Relaxed structures: F-43m GaP(110) on P2/c GdTaO4(001)

4 cells of GaP(110) on 3 of GdTaO4(001), with [001] along [010]; the film is strained by +0.5% and +0.3% in the plane and −0.1% along its normal. The learned potential PET-MAD placed the film on the substrate, for up to three pairs of terminations. DFT then relaxed up to 6 Å on each side of the interface, with the rest of the substrate held and the rest of the film rigid, and the same atoms of each slab alone.

The interface (40 Ga, 21 Gd, 84 O, 40 P and 21 Ta atoms), relaxed in r2SCAN+rVV10:
206
Lattice="0 5.4617 0 -15.4229 0 0 0 0 50.4" pbc="T T F"
O -15.173 2.74 6.637
O -10.032 2.74 6.637
O -4.891 2.74 6.637
O -12.047 5.14 6.82
O -6.906 5.14 6.82
O -1.765 5.14 6.82
Gd -13.541 1.294 7.736
Gd -8.4 1.294 7.736
Gd -3.26 1.294 7.736
Ta -10.941 3.945 7.684
Ta -5.8 3.945 7.684
Ta -0.659 3.945 7.684
O -14.756 5.08 8.433
O -9.615 5.08 8.433
O -4.474 5.08 8.433
O -12.261 2.975 8.774
O -7.12 2.975 8.774
O -1.979 2.975 8.774
O -14.933 2.45 9.24
O -9.792 2.45 9.24
O -4.651 2.45 9.24
O -12.327 0.409 9.504
O -7.186 0.409 9.504
O -2.045 0.409 9.504
Ta -11.141 1.624 10.328
Ta -6 1.624 10.328
Ta -0.859 1.624 10.328
Gd -13.729 4.163 10.319
Gd -8.588 4.163 10.319
Gd -3.448 4.163 10.319
O -15.132 0.396 11.127
O -9.991 0.396 11.127
O -4.85 0.396 11.127
O -12.494 2.407 11.543
O -7.353 2.407 11.543
O -2.212 2.407 11.543
O -15.253 3.023 11.746
O -10.112 3.023 11.746
O -4.971 3.023 11.746
O -12.641 5.005 12.169
O -7.5 5.005 12.169
O -2.359 5.005 12.169
Gd -14.03 1.283 12.951
Gd -8.889 1.283 12.951
Gd -3.748 1.283 12.951
Ta -11.46 3.785 12.951
Ta -6.319 3.785 12.951
Ta -1.178 3.785 12.951
O -15.419 5.005 13.734
O -10.278 5.005 13.734
O -5.137 5.005 13.734
O -12.794 3.068 14.229
O -7.653 3.068 14.229
O -2.512 3.068 14.229
O -10.435 2.394 14.319
O -5.294 2.394 14.319
O -0.153 2.394 14.319
O -12.951 0.457 14.814
O -7.81 0.457 14.814
O -2.669 0.457 14.814
Ta -11.769 1.676 15.596
Ta -6.628 1.676 15.596
Ta -1.487 1.676 15.596
Gd -14.34 4.179 15.596
Gd -9.199 4.179 15.596
Gd -4.058 4.179 15.596
O -10.588 0.457 16.379
O -5.447 0.457 16.379
O -0.306 0.457 16.379
O -13.103 2.394 16.874
O -7.962 2.394 16.874
O -2.821 2.394 16.874
O -10.745 3.068 16.963
O -5.604 3.068 16.963
O -0.463 3.068 16.963
O -13.26 5.005 17.459
O -8.119 5.005 17.459
O -2.978 5.005 17.459
Gd -14.649 1.283 18.241
Gd -9.508 1.283 18.241
Gd -4.367 1.283 18.241
Ta -12.079 3.785 18.241
Ta -6.938 3.785 18.241
Ta -1.797 3.785 18.241
O -10.897 5.005 19.024
O -5.756 5.005 19.024
O -0.615 5.005 19.024
O -3.157 3.047 19.51
O -13.418 3.071 19.462
O -8.265 3.055 19.485
O -0.799 2.372 19.59
O -11.045 2.406 19.666
O -5.905 2.38 19.704
O -3.289 0.401 20.119
O -13.54 0.508 20.087
O -8.413 0.461 20.092
Gd -14.917 4.261 20.824
Ta -7.231 1.636 20.938
Ta -12.399 1.732 20.91
Ta -2.178 1.692 20.9
Gd -9.793 4.218 20.872
Gd -4.667 4.099 20.964
O -6.118 0.313 21.751
O -11.341 0.396 21.764
O -1.094 0.363 21.791
O -8.576 2.566 22.033
O -13.68 2.684 22.005
O -3.497 2.289 22.112
O -0.999 3.18 22.113
O -11.254 3.041 22.339
O -6.18 2.861 22.437
O -8.676 5.293 22.712
O -13.967 5.35 22.786
O -3.681 4.881 22.989
Ta -12.528 4.235 23.326
Ta -1.869 4.523 23.336
Ta -7.54 3.971 23.425
Gd -4.984 1.132 23.637
Gd -10.073 1.411 23.574
Gd -15.14 1.779 23.634
O -1.33 0.462 24.32
O -11.319 5.132 24.3
O -6.247 4.816 24.377
O -13.344 3.196 24.629
O -8.764 3.232 24.618
O -1.341 3.283 24.655
P -3.394 1.544 26.244
P -7.039 1.588 26.293
P -10.901 1.728 26.361
P -14.813 1.44 26.453
Ga -1.359 2.725 26.489
Ga -12.961 2.81 26.548
Ga -8.934 2.908 26.584
Ga -5.2 2.774 26.916
Ga -10.966 0.326 28.221
P -1.368 4.326 28.246
Ga -7.084 0.343 28.292
Ga -3.25 0.283 28.256
P -12.878 4.396 28.279
P -9.005 4.478 28.291
Ga -14.851 0.191 28.359
P -5.185 4.452 28.43
P -14.829 1.649 30.221
P -3.246 1.639 30.205
P -10.954 1.651 30.199
P -7.118 1.684 30.229
Ga -12.879 3.014 30.202
Ga -1.338 3.017 30.214
Ga -9.047 3.052 30.199
Ga -5.172 2.992 30.281
Ga -14.821 0.295 32.136
Ga -10.965 0.295 32.136
Ga -7.109 0.295 32.136
Ga -3.254 0.295 32.136
P -12.893 4.394 32.136
P -9.037 4.394 32.136
P -5.181 4.394 32.136
P -1.326 4.394 32.136
P -14.821 1.663 34.055
P -10.965 1.663 34.055
P -7.109 1.663 34.055
P -3.254 1.663 34.055
Ga -12.893 3.026 34.055
Ga -9.037 3.026 34.055
Ga -5.181 3.026 34.055
Ga -1.326 3.026 34.055
Ga -14.821 0.295 35.974
Ga -10.965 0.295 35.974
Ga -7.109 0.295 35.974
Ga -3.254 0.295 35.974
P -12.893 4.394 35.974
P -9.037 4.394 35.974
P -5.181 4.394 35.974
P -1.326 4.394 35.974
P -14.821 1.663 37.893
P -10.965 1.663 37.893
P -7.109 1.663 37.893
P -3.254 1.663 37.893
Ga -12.893 3.026 37.893
Ga -9.037 3.026 37.893
Ga -5.181 3.026 37.893
Ga -1.326 3.026 37.893
Ga -14.82 0.281 39.788
Ga -10.964 0.281 39.788
Ga -7.108 0.281 39.788
Ga -3.252 0.281 39.788
P -12.893 4.372 39.824
P -9.038 4.372 39.824
P -5.182 4.372 39.824
P -1.326 4.372 39.824
P -14.823 1.666 41.713
P -10.967 1.666 41.713
P -7.111 1.666 41.713
P -3.256 1.666 41.713
Ga -12.893 3.026 41.796
Ga -9.037 3.026 41.796
Ga -5.182 3.026 41.796
Ga -1.326 3.026 41.796
Ga -14.827 5.378 43.239
Ga -10.971 5.378 43.239
Ga -7.115 5.378 43.239
Ga -3.26 5.378 43.239
P -12.899 4.242 43.836
P -9.044 4.242 43.836
P -5.188 4.242 43.836
P -1.332 4.242 43.836

The strained slab of F-43m GaP(110) alone (40 Ga and 40 P atoms), relaxed in r2SCAN+rVV10:
80
Lattice="0 5.4617 0 -15.4229 0 0 0 0 30.72" pbc="T T F"
P -14.824 1.534 6.54
P -10.97 1.533 6.538
P -7.113 1.533 6.54
P -3.257 1.532 6.538
Ga -12.896 2.669 7.137
Ga -9.042 2.667 7.135
Ga -5.184 2.666 7.137
Ga -1.329 2.667 7.135
Ga -14.82 0.315 8.579
Ga -10.961 0.316 8.58
Ga -7.107 0.315 8.58
Ga -3.252 0.315 8.579
P -12.892 4.42 8.663
P -9.037 4.417 8.662
P -5.181 4.418 8.663
P -1.326 4.417 8.662
P -14.819 1.661 10.552
P -10.965 1.662 10.552
P -7.106 1.661 10.552
P -3.253 1.662 10.553
Ga -12.891 3.032 10.587
Ga -9.034 3.03 10.587
Ga -5.178 3.031 10.587
Ga -1.323 3.031 10.587
Ga -14.82 0.314 12.482
Ga -10.964 0.314 12.482
Ga -7.109 0.314 12.482
Ga -3.253 0.314 12.482
P -12.892 4.413 12.482
P -9.036 4.413 12.482
P -5.181 4.413 12.482
P -1.325 4.413 12.482
P -14.82 1.683 14.401
P -10.964 1.683 14.401
P -7.109 1.683 14.401
P -3.253 1.683 14.401
Ga -12.892 3.045 14.401
Ga -9.036 3.045 14.401
Ga -5.181 3.045 14.401
Ga -1.325 3.045 14.401
Ga -14.82 0.314 16.32
Ga -10.964 0.314 16.32
Ga -7.109 0.314 16.32
Ga -3.253 0.314 16.32
P -12.892 4.413 16.32
P -9.036 4.413 16.32
P -5.181 4.413 16.32
P -1.325 4.413 16.32
P -14.82 1.683 18.239
P -10.964 1.683 18.239
P -7.109 1.683 18.239
P -3.253 1.683 18.239
Ga -12.892 3.045 18.239
Ga -9.036 3.045 18.239
Ga -5.181 3.045 18.239
Ga -1.325 3.045 18.239
Ga -14.819 0.3 20.133
Ga -10.963 0.3 20.133
Ga -7.107 0.3 20.133
Ga -3.252 0.3 20.133
P -12.893 4.391 20.169
P -9.037 4.391 20.169
P -5.181 4.391 20.169
P -1.325 4.391 20.169
P -14.822 1.686 22.059
P -10.966 1.686 22.059
P -7.111 1.686 22.059
P -3.255 1.686 22.059
Ga -12.892 3.045 22.141
Ga -9.037 3.045 22.141
Ga -5.181 3.045 22.141
Ga -1.325 3.045 22.141
Ga -14.826 5.397 23.585
Ga -10.97 5.397 23.585
Ga -7.114 5.397 23.585
Ga -3.259 5.397 23.585
P -12.899 4.262 24.182
P -9.043 4.262 24.182
P -5.187 4.262 24.182
P -1.331 4.262 24.182
